Relaxed structures from a DFT study of O on C's site in C (Fd-3m)

They can include metastable forms and reference structures, such as a clean host or a free molecule. Learned potentials proposed many of the starting structures, and made any amorphous part.

A periodic cell (C255O, charge +1, net moment 1 μB), relaxed in HSE06:
256
Lattice="-7.0913 7.0913 7.0913 7.0913 -7.0913 7.0913 7.0913 7.0913 -7.0913" pbc="T T T"
C 7.091 5.319 -5.32
C 5.319 7.092 -5.32
C 6.204 4.433 -4.433
C 4.433 6.206 -4.433
C 3.547 3.547 -3.545
C 7.09 3.546 -3.546
C 5.319 5.319 -3.547
C 3.55 7.096 -3.547
C 2.663 2.662 -2.656
C 6.204 2.658 -2.66
C 4.434 4.432 -2.66
C 7.979 4.43 -2.661
C 2.667 6.213 -2.66
C 6.206 6.204 -2.661
C 4.434 7.98 -2.661
C 3.547 1.773 -1.771
C 7.09 1.772 -1.772
C 5.319 3.544 -1.774
C 8.865 3.545 -1.773
C 1.786 3.553 -1.765
C 3.549 5.32 -1.774
C 7.092 5.317 -1.774
C 1.774 7.095 -1.774
C 5.319 7.091 -1.776
C 3.545 8.865 -1.776
C 2.661 0.888 -0.883
C 6.204 0.885 -0.885
C 0.915 2.666 -0.857
C 4.434 2.658 -0.886
C 7.979 2.657 -0.888
C 2.667 4.436 -0.882
C 6.206 4.427 -0.891
C 0.89 6.213 -0.883
C 4.433 6.203 -0.891
C 2.657 7.979 -0.891
C 6.205 7.976 -0.89
C 4.43 9.751 -0.89
C 3.546 -0.002 0.002
C 7.091 -0.002 0.001
C 10.638 0.001 -0.002
C 1.787 1.775 0.015
C 5.319 1.771 0.001
C 8.868 1.774 -0.004
C 3.549 3.544 0.002
C 7.092 3.544 -0.002
C 0.007 3.553 0.014
C 1.774 5.32 0.002
C 5.318 5.31 -0.008
C -0.002 7.095 0.002
C 3.541 7.087 -0.008
C 7.089 7.088 -0.004
C 1.764 8.864 -0.008
C 5.315 8.861 -0.006
C 3.542 10.635 -0.004
C 2.659 -0.887 0.887
C 6.205 -0.889 0.89
C 9.75 -0.886 0.886
C 13.296 -0.883 0.884
C 0.889 0.888 0.889
C 4.433 0.885 0.888
C 7.98 0.885 0.884
C 11.525 0.888 0.886
C -0.884 2.662 0.891
C 2.667 2.658 0.895
C 6.206 2.657 0.886
C 9.753 2.66 0.884
C 0.89 4.436 0.895
C 4.433 4.427 0.885
C 7.979 4.43 0.885
C -0.888 6.213 0.895
C 2.657 6.203 0.885
C 6.205 6.189 0.87
C 0.881 7.979 0.885
C 4.425 7.971 0.87
C 2.643 9.751 0.871
C 0.884 11.525 0.885
C 5.307 7.062 1.744
C 3.516 8.853 1.744
C 3.547 -1.775 1.775
C 7.091 -1.775 1.777
C 10.638 -1.772 1.772
C 1.774 -0.002 1.774
C 5.319 -0.001 1.774
C 8.865 0.001 1.772
C 0.001 1.773 1.775
C 3.55 1.771 1.778
C 7.093 1.772 1.771
C 10.638 1.774 1.772
C -1.773 3.547 1.775
C 1.774 3.544 1.777
C 5.319 3.542 1.773
C 8.865 3.546 1.771
C -0.002 5.32 1.777
C 3.541 5.31 1.769
C 7.089 5.314 1.77
C -1.775 7.096 1.778
C 1.764 7.087 1.769
C -0.004 8.865 1.773
C 1.768 10.635 1.77
C 6.199 7.92 2.602
C 4.374 9.745 2.602
C 6.207 -2.662 2.674
C 9.752 -2.656 2.661
C 0.889 -0.889 2.659
C 4.434 -0.888 2.662
C 7.98 -0.884 2.661
C -0.885 0.886 2.659
C 2.66 0.885 2.661
C 6.206 0.886 2.659
C 9.752 0.888 2.658
C -2.66 2.661 2.659
C 0.886 2.658 2.662
C 4.434 2.657 2.662
C 7.978 2.659 2.658
C -0.888 4.432 2.662
C 2.657 4.427 2.661
C 6.205 4.428 2.658
C -2.661 6.206 2.661
C 0.881 6.203 2.661
C 4.425 6.188 2.653
C 7.972 6.208 2.655
C -0.889 7.98 2.662
C 2.642 7.971 2.653
C -2.66 9.752 2.659
C 0.882 9.751 2.658
C 2.662 11.518 2.655
O 5.164 8.71 3.392
C 1.776 -1.777 3.547
C 5.321 -1.773 3.549
C 8.878 -1.758 3.548
C 0.002 -0.002 3.546
C 3.546 -0.001 3.547
C 7.092 0.002 3.546
C -1.772 1.774 3.545
C 1.773 1.771 3.547
C 5.319 1.772 3.547
C 8.864 1.774 3.544
C -0.002 3.544 3.547
C 3.545 3.542 3.547
C 7.091 3.545 3.545
C -1.775 5.319 3.547
C 1.764 5.31 3.546
C 5.315 5.312 3.543
C -3.547 7.092 3.547
C -0.004 7.091 3.547
C 3.516 7.062 3.535
C -1.774 8.865 3.547
C 1.766 8.861 3.543
C 7.116 -3.521 3.567
C 7.075 7.101 3.554
C 3.555 10.621 3.554
C 4.446 -2.662 4.435
C 8.006 -2.63 4.439
C 2.662 -0.889 4.433
C 6.208 -0.882 4.436
C 0.887 0.885 4.432
C 4.431 0.886 4.434
C 7.978 0.889 4.431
C -0.888 2.658 4.432
C 2.658 2.657 4.434
C 6.204 2.659 4.432
C 9.749 2.661 4.43
C -2.661 4.433 4.432
C 0.881 4.427 4.434
C 4.43 4.428 4.433
C 7.975 4.434 4.431
C -0.889 6.204 4.434
C 2.643 6.189 4.433
C 6.2 6.202 4.428
C 4.374 7.92 4.427
C -2.66 7.977 4.434
C 0.882 7.976 4.433
C 2.656 9.746 4.428
C 6.374 -4.262 4.602
C 7.116 -5.297 5.344
C 5.339 -3.521 5.344
C 3.549 -1.775 5.319
C 7.099 -1.759 5.327
C 1.773 -0.002 5.319
C 5.318 0.002 5.32
C 0 1.772 5.318
C 3.544 1.772 5.321
C 7.089 1.774 5.317
C -1.774 3.546 5.318
C 1.77 3.544 5.32
C 5.317 3.545 5.319
C 8.862 3.547 5.317
C -3.548 5.319 5.319
C -0.002 5.317 5.32
C 3.542 5.315 5.317
C 7.09 5.32 5.318
C -1.774 7.09 5.321
C 1.768 7.088 5.317
C 5.325 7.101 5.303
C 3.555 8.872 5.303
C 6.207 -6.191 6.202
C 4.446 -4.429 6.202
C 2.662 -2.661 6.204
C 6.211 -2.63 6.234
C 0.888 -0.889 6.203
C 4.433 -0.884 6.208
C 2.656 0.885 6.208
C 6.203 0.889 6.206
C 0.884 2.657 6.207
C 4.43 2.659 6.206
C 7.973 2.661 6.201
C -4.435 4.434 6.203
C -0.889 4.43 6.207
C 2.657 4.43 6.207
C 6.203 4.434 6.203
C -2.661 6.202 6.208
C 0.884 6.203 6.207
C 4.427 6.208 6.2
C 2.662 7.973 6.2
C 7.091 -7.088 7.089
C 5.321 -5.315 7.092
C 3.549 -3.546 7.089
C 1.773 -1.774 7.091
C 5.32 -1.758 7.106
C 3.544 0.001 7.093
C 1.768 1.774 7.096
C 5.316 1.774 7.092
C -0.001 3.545 7.093
C 3.543 3.546 7.093
C 7.089 3.547 7.09
C -5.32 5.32 7.091
C -1.772 5.314 7.096
C 1.771 5.318 7.093
C 5.319 5.322 7.087
C 4.433 -2.656 7.98
C 2.658 -0.886 7.978
C 0.881 0.881 7.982
C 4.43 0.888 7.98
C -0.891 2.655 7.976
C 2.656 2.66 7.981
C 6.202 2.661 7.977
C -2.665 4.427 7.982
C 0.885 4.431 7.981
C 4.431 4.435 7.976
C 3.544 -1.772 8.866
C 1.77 0.001 8.866
C -0.016 1.78 8.874
C 3.544 1.774 8.866
C -1.766 3.53 8.874
C 1.77 3.546 8.868
C 5.318 3.548 8.863
C 2.656 -2.657 9.75
C 2.658 0.888 9.753
C 0.883 2.662 9.765
C 3.544 -3.544 10.637
C 1.768 -1.769 10.638
C 1.773 1.776 10.64
C 2.656 -0.883 11.524
C 0.883 0.901 11.527
C 1.77 0.004 12.41
C 0.885 -0.883 13.295

A periodic cell (C255O, net moment 2 μB), relaxed in r2SCAN:
256
Lattice="-7.1195 7.1195 7.1195 7.1195 -7.1195 7.1195 7.1195 7.1195 -7.1195" pbc="T T T"
C 7.115 5.343 -5.34
C 6.228 4.45 -4.449
C 4.45 6.23 -4.45
C 3.559 3.56 -3.558
C 7.119 3.56 -3.56
C 5.339 5.34 -3.559
C 3.564 7.123 -3.56
C 2.67 2.672 -2.667
C 4.45 4.45 -2.669
C 8.01 4.451 -2.672
C 2.677 6.238 -2.67
C 6.229 6.23 -2.669
C 4.451 8.011 -2.67
C 2.671 9.788 -2.671
C 3.56 1.781 -1.78
C 1.789 3.567 -1.774
C 5.341 3.558 -1.782
C 8.908 3.557 -1.786
C 3.563 5.343 -1.779
C 7.119 5.338 -1.78
C 1.783 7.124 -1.779
C 5.339 7.12 -1.778
C 3.56 8.9 -1.78
C 2.671 0.893 -0.889
C 0.913 2.672 -0.866
C 4.451 2.669 -0.891
C 8.016 2.668 -0.897
C 6.23 4.444 -0.894
C 2.675 4.453 -0.887
C 0.893 6.237 -0.886
C 4.451 6.229 -0.889
C 8.009 6.228 -0.889
C 2.669 8.012 -0.891
C 6.227 8.009 -0.887
C 3.559 0.004 -0.003
C 7.122 0.001 -0.002
C 1.791 1.783 0.012
C 5.341 1.779 -0.002
C 8.91 1.779 -0.011
C 0.004 3.567 0.01
C 3.562 3.557 0.001
C 7.123 3.555 -0.004
C 1.781 5.342 0.002
C 5.34 5.33 -0.006
C 0 7.124 0.004
C 3.559 7.121 0.002
C 7.114 7.115 0.003
C 1.768 8.902 -0.011
C 5.335 8.899 0.004
C 2.666 -0.882 0.887
C 6.229 -0.886 0.888
C 13.347 -0.89 0.89
C 0.89 0.893 0.892
C 4.45 0.891 0.889
C 8.016 0.889 0.883
C 11.571 0.89 0.887
C -0.888 2.672 0.891
C 2.676 2.669 0.897
C 6.232 2.666 0.887
C 9.796 2.668 0.883
C 4.45 4.442 0.887
C 8.013 4.443 0.886
C 0.892 4.453 0.896
C -0.891 6.238 0.898
C 2.67 6.229 0.891
C 6.228 6.21 0.88
C 0.888 8.012 0.89
C 4.449 8.012 0.893
C -0.892 9.788 0.892
C 2.646 9.791 0.867
C 0.884 11.572 0.888
C 3.553 -1.765 1.774
C 7.116 -1.778 1.783
C 10.678 -1.782 1.781
C 1.776 0.004 1.78
C 5.34 0.003 1.779
C 8.901 0.001 1.777
C 12.458 0 1.779
C -0.001 1.781 1.781
C 3.562 1.78 1.783
C 7.123 1.779 1.776
C 10.682 1.779 1.777
C -1.779 3.56 1.78
C 1.78 3.557 1.783
C 5.341 3.553 1.778
C 8.903 3.555 1.776
C 0 5.343 1.784
C 3.556 5.326 1.777
C 7.122 5.327 1.777
C -1.781 7.123 1.785
C 1.781 7.121 1.78
C 5.334 7.082 1.765
C -0.001 8.9 1.781
C 3.542 8.92 1.763
C -1.782 10.677 1.783
C 1.77 10.686 1.775
C 6.223 -2.664 2.676
C 9.788 -2.669 2.673
C 2.646 -2.641 2.668
C 0.882 -0.882 2.67
C 4.448 -0.883 2.669
C 8.011 -0.886 2.67
C -0.893 0.892 2.67
C 2.668 0.891 2.671
C 6.231 0.891 2.668
C 9.792 0.891 2.668
C -2.669 2.67 2.669
C 0.888 2.669 2.672
C 4.45 2.666 2.671
C 8.012 2.666 2.667
C 2.666 4.442 2.671
C 6.231 4.439 2.668
C 9.793 4.444 2.669
C -0.89 4.45 2.671
C -2.671 6.23 2.671
C 0.89 6.229 2.672
C 4.443 6.202 2.664
C 8.019 6.21 2.671
C 6.226 7.902 2.673
C -0.891 8.011 2.672
C 2.672 8.012 2.67
C -2.672 9.789 2.672
C 0.889 9.791 2.668
C 3.547 -3.536 3.542
C 7.131 -3.536 3.578
C 1.767 -1.765 3.558
C 5.339 -1.773 3.56
C 8.911 -1.765 3.562
C -0.005 0.004 3.56
C 3.558 0.003 3.561
C 7.121 0.003 3.559
C -1.78 1.781 3.56
C 1.777 1.779 3.562
C 5.339 1.779 3.56
C 8.901 1.779 3.558
C -3.558 3.558 3.559
C -0.003 3.558 3.562
C 3.557 3.553 3.562
C 7.121 3.553 3.558
C -1.78 5.34 3.56
C 1.773 5.33 3.561
C 5.339 5.321 3.56
C 8.905 5.33 3.559
C 0.001 7.12 3.56
C 3.544 7.082 3.555
C 7.134 7.082 3.565
O 5.339 8.566 3.56
C -1.78 8.901 3.56
C 1.783 8.899 3.556
C 4.455 -2.664 4.444
C 8.01 0.891 4.449
C 6.228 2.666 4.449
C 8.012 4.442 4.449
C -2.67 4.45 4.449
C -0.89 6.23 4.45
C 2.659 6.21 4.449
C 4.452 7.902 4.447
C -2.67 8.011 4.448
C 0.892 8.009 4.448
C -0.889 9.789 4.448
C 2.683 9.788 4.432
C 8.032 -2.641 4.452
C 2.667 -0.886 4.451
C 6.23 -0.883 4.451
C 0.886 0.891 4.452
C 4.447 0.891 4.452
C -0.892 2.67 4.451
C 2.666 2.666 4.453
C 0.885 4.444 4.451
C 4.447 4.439 4.452
C 6.235 6.201 4.456
C 6.386 -4.281 4.607
C 3.562 -1.778 5.337
C 7.125 -1.765 5.346
C 1.777 0.001 5.343
C 5.338 0.003 5.342
C -0.004 1.779 5.343
C 3.555 1.779 5.344
C 7.116 1.78 5.337
C -1.781 3.56 5.34
C 1.775 3.555 5.344
C 5.337 3.553 5.342
C 8.898 3.557 5.337
C -3.561 5.343 5.336
C -0.001 5.338 5.34
C 3.556 5.327 5.343
C 7.122 5.326 5.343
C -1.78 7.123 5.335
C 1.782 7.115 5.335
C 0.003 8.899 5.337
C 3.594 8.897 5.305
C 7.136 -5.319 5.357
C 5.357 -3.536 5.352
C 5.344 7.082 5.355
C 6.229 -6.227 6.227
C 4.467 -4.45 6.217
C 2.674 -2.671 6.225
C 4.449 -0.886 6.232
C 2.662 0.889 6.237
C 6.228 0.891 6.231
C -2.673 2.672 6.229
C 0.882 2.668 6.237
C 4.446 2.666 6.234
C 8.002 2.669 6.224
C 2.665 4.443 6.234
C 6.228 4.442 6.233
C -4.453 4.453 6.224
C -0.893 4.451 6.231
C -2.67 6.238 6.222
C 0.89 6.228 6.23
C 4.45 6.21 6.24
C 8.008 6.229 6.229
C -0.888 8.01 6.227
C 2.685 8.004 6.214
C 6.231 -2.641 6.253
C 7.119 -7.118 7.118
C 5.343 -5.34 7.116
C 3.566 -3.562 7.111
C 1.781 -1.783 7.118
C 5.341 -1.765 7.132
C 3.556 0.001 7.122
C 1.768 1.779 7.131
C 5.337 1.779 7.122
C -3.565 3.567 7.11
C -0.007 3.557 7.129
C 3.555 3.555 7.124
C 7.116 3.557 7.119
C -5.342 5.342 7.118
C 1.777 5.337 7.122
C 5.338 5.33 7.126
C -1.783 5.354 7.108
C 3.564 7.115 7.117
C 4.452 -2.669 8.009
C 2.668 -0.891 8.01
C 0.873 0.884 8.026
C 4.447 0.891 8.013
C -0.908 2.669 8.023
C 2.662 2.668 8.017
C 0.885 4.449 8.015
C 4.448 4.444 8.014
C -2.672 4.478 7.987
C 2.669 6.228 8.009
C 3.56 -1.782 8.899
C 1.777 -0.005 8.904
C -0.035 1.778 8.934
C 3.556 1.779 8.903
C -1.798 3.584 8.888
C 1.771 3.557 8.906
C -2.827 2.838 9.633
C 2.666 0.89 9.792
C 0.876 2.669 9.807
C 3.558 0 10.679
C 1.775 1.78 10.683
C 2.669 -0.89 11.568
C 0.886 0.893 11.57
C 1.777 0.001 12.459

A periodic cell (C255O, net moment 2 μB), relaxed in HSE06:
256
Lattice="-7.0913 7.0913 7.0913 7.0913 -7.0913 7.0913 7.0913 7.0913 -7.0913" pbc="T T T"
C 7.087 5.321 -5.319
C 6.203 4.432 -4.432
C 4.432 6.205 -4.432
C 3.545 3.546 -3.545
C 7.091 3.546 -3.546
C 5.318 5.319 -3.545
C 3.55 7.095 -3.546
C 7.086 7.095 -3.545
C 2.659 2.661 -2.657
C 4.432 4.432 -2.659
C 7.978 4.433 -2.662
C 2.666 6.213 -2.659
C 6.204 6.205 -2.659
C 4.434 7.979 -2.659
C 2.66 9.749 -2.661
C 3.546 1.773 -1.774
C 5.319 3.543 -1.775
C 8.872 3.543 -1.779
C 1.781 3.552 -1.768
C 3.548 5.321 -1.772
C 7.091 5.317 -1.773
C 1.776 7.095 -1.773
C 5.318 7.091 -1.771
C 3.546 8.864 -1.773
C 2.66 0.889 -0.886
C 0.909 2.661 -0.863
C 4.433 2.658 -0.888
C 7.984 2.657 -0.893
C 2.664 4.435 -0.884
C 6.206 4.426 -0.891
C 0.889 6.212 -0.883
C 4.433 6.204 -0.886
C 7.977 6.203 -0.885
C 2.658 7.98 -0.887
C 6.202 7.977 -0.883
C 3.545 0.004 -0.003
C 1.784 1.775 0.012
C 5.32 1.772 -0.002
C 8.875 1.772 -0.011
C 3.548 3.543 0
C 7.095 3.541 -0.004
C 0.004 3.552 0.009
C 1.774 5.32 0.002
C 5.318 5.308 -0.006
C 8.865 5.316 -0.002
C 0 7.095 0.004
C 3.545 7.092 0.002
C 7.086 7.086 0.003
C 1.761 8.866 -0.011
C 5.314 8.864 0.004
C 2.656 -0.879 0.884
C 6.205 -0.882 0.884
C 13.294 -0.887 0.886
C 0.886 0.889 0.888
C 4.433 0.888 0.885
C 7.984 0.886 0.88
C 11.525 0.886 0.883
C -0.885 2.661 0.887
C 2.665 2.658 0.893
C 6.208 2.656 0.883
C 9.757 2.657 0.88
C 0.888 4.435 0.892
C 4.432 4.424 0.884
C 7.981 4.425 0.883
C -0.887 6.213 0.894
C 2.659 6.203 0.887
C 6.203 6.185 0.876
C 0.885 7.98 0.886
C 4.431 7.98 0.89
C -0.888 9.749 0.888
C 2.635 9.752 0.863
C 0.88 11.526 0.884
C 3.54 -1.759 1.768
C 7.089 -1.771 1.775
C 10.636 -1.775 1.773
C 1.769 0.004 1.773
C 5.319 0.003 1.771
C 8.866 0.001 1.77
C 12.409 0 1.772
C -0.002 1.773 1.774
C 3.548 1.772 1.776
C 7.095 1.771 1.768
C 10.639 1.772 1.769
C -1.772 3.546 1.773
C 1.772 3.543 1.776
C 5.32 3.539 1.771
C 8.868 3.541 1.769
C 0 5.321 1.776
C 3.541 5.304 1.769
C 7.094 5.306 1.77
C -1.774 7.095 1.778
C 1.774 7.092 1.773
C 5.312 7.053 1.758
C -0.001 8.864 1.774
C 3.527 8.882 1.755
C -1.775 10.635 1.775
C 1.763 10.643 1.768
C 6.199 -2.653 2.665
C 9.749 -2.658 2.662
C 2.636 -2.631 2.658
C 0.878 -0.878 2.66
C 4.43 -0.88 2.658
C 7.98 -0.882 2.659
C -0.889 0.888 2.66
C 2.657 0.888 2.661
C 6.207 0.887 2.657
C 9.753 0.887 2.657
C -2.658 2.659 2.658
C 0.884 2.658 2.661
C 4.433 2.655 2.661
C 7.981 2.656 2.656
C -0.887 4.432 2.66
C 2.656 4.424 2.66
C 6.206 4.421 2.657
C 9.754 4.426 2.658
C -2.66 6.205 2.66
C 0.886 6.204 2.661
C 4.425 6.176 2.653
C 7.987 6.185 2.661
C 6.198 7.873 2.665
C -0.887 7.979 2.662
C 2.662 7.98 2.659
C -2.661 9.75 2.661
C 0.885 9.752 2.657
C 3.532 -3.52 3.53
C 1.76 -1.758 3.544
C 5.318 -1.766 3.546
C 8.876 -1.758 3.548
C 3.543 0.003 3.547
C 7.092 0.003 3.545
C -1.773 1.774 3.546
C 1.77 1.772 3.548
C 5.318 1.771 3.546
C 8.866 1.772 3.544
C -3.544 3.543 3.544
C -0.003 3.543 3.547
C 3.543 3.539 3.548
C 7.093 3.539 3.544
C -1.773 5.319 3.546
C 1.766 5.308 3.546
C 5.318 5.3 3.546
C 8.87 5.308 3.545
C 0.001 7.091 3.546
C 3.53 7.053 3.54
O 5.318 8.527 3.546
C -1.773 8.865 3.546
C 1.776 8.864 3.542
C 7.104 -3.52 3.562
C 7.106 7.053 3.552
C 4.437 -2.653 4.427
C 8 -2.631 4.434
C 2.656 -0.882 4.433
C 6.206 -0.88 4.433
C 0.883 0.887 4.435
C 4.429 0.887 4.434
C 7.978 0.888 4.431
C -0.889 2.659 4.434
C 2.655 2.656 4.436
C 6.203 2.655 4.431
C -2.66 4.432 4.431
C 0.882 4.426 4.434
C 4.429 4.421 4.434
C 7.98 4.424 4.431
C -0.887 6.205 4.432
C 2.648 6.185 4.431
C 6.211 6.176 4.439
C 4.437 7.873 4.426
C -2.66 7.979 4.43
C 0.889 7.977 4.43
C -0.886 9.75 4.431
C 2.672 9.75 4.415
C 6.361 -4.264 4.589
C 7.109 -5.3 5.337
C 5.334 -3.52 5.332
C 3.547 -1.771 5.317
C 7.096 -1.759 5.324
C 1.77 0.001 5.322
C 5.317 0.003 5.32
C -0.004 1.772 5.322
C 3.54 1.771 5.323
C 7.088 1.772 5.316
C -1.774 3.546 5.319
C 1.768 3.541 5.323
C 5.316 3.539 5.321
C 8.863 3.543 5.316
C -3.547 5.321 5.315
C -0.001 5.317 5.319
C 3.542 5.306 5.322
C 7.094 5.304 5.322
C -1.773 7.095 5.314
C 1.775 7.086 5.314
C 5.324 7.053 5.334
C 0.003 8.863 5.316
C 3.58 8.861 5.284
C 6.205 -6.203 6.202
C 4.449 -4.433 6.192
C 2.663 -2.661 6.201
C 6.206 -2.631 6.228
C 4.431 -0.882 6.208
C 2.652 0.886 6.212
C 6.203 0.888 6.206
C -2.662 2.661 6.204
C 0.879 2.657 6.212
C 4.428 2.656 6.209
C 7.971 2.658 6.199
C -4.435 4.435 6.2
C -0.89 4.433 6.206
C 2.655 4.425 6.209
C 6.203 4.424 6.208
C -2.66 6.213 6.197
C 0.887 6.203 6.205
C 4.433 6.185 6.215
C 7.976 6.203 6.204
C -0.885 7.978 6.202
C 2.676 7.972 6.188
C 7.091 -7.09 7.09
C 5.322 -5.319 7.088
C 3.552 -3.548 7.083
C 5.32 -1.758 7.104
C 3.542 0.001 7.094
C 1.761 1.772 7.103
C 5.316 1.772 7.094
C -0.007 3.543 7.1
C 3.541 3.541 7.096
C 7.088 3.543 7.091
C -3.551 3.552 7.083
C -5.321 5.32 7.09
C -1.775 5.333 7.079
C 1.77 5.316 7.093
C 5.317 5.308 7.098
C 0.002 7.092 7.089
C 3.55 7.086 7.089
C 4.434 -2.658 7.977
C 2.658 -0.888 7.978
C 0.869 0.881 7.995
C 4.429 0.887 7.981
C -0.904 2.658 7.991
C 2.652 2.657 7.985
C 0.881 4.431 7.982
C 4.43 4.426 7.982
C -2.661 4.46 7.955
C 2.659 6.203 7.977
C 3.545 -1.775 8.864
C 1.77 -0.005 8.869
C -0.036 1.77 8.899
C 3.542 1.772 8.867
C 1.764 3.543 8.871
C -1.789 3.571 8.851
C -2.816 2.827 9.594
C 2.655 0.886 9.753
C 0.873 2.658 9.768
C 3.544 0 10.637
C 1.768 1.772 10.641
C 2.658 -0.887 11.522
C 0.883 0.888 11.524
C 1.77 0.001 12.41
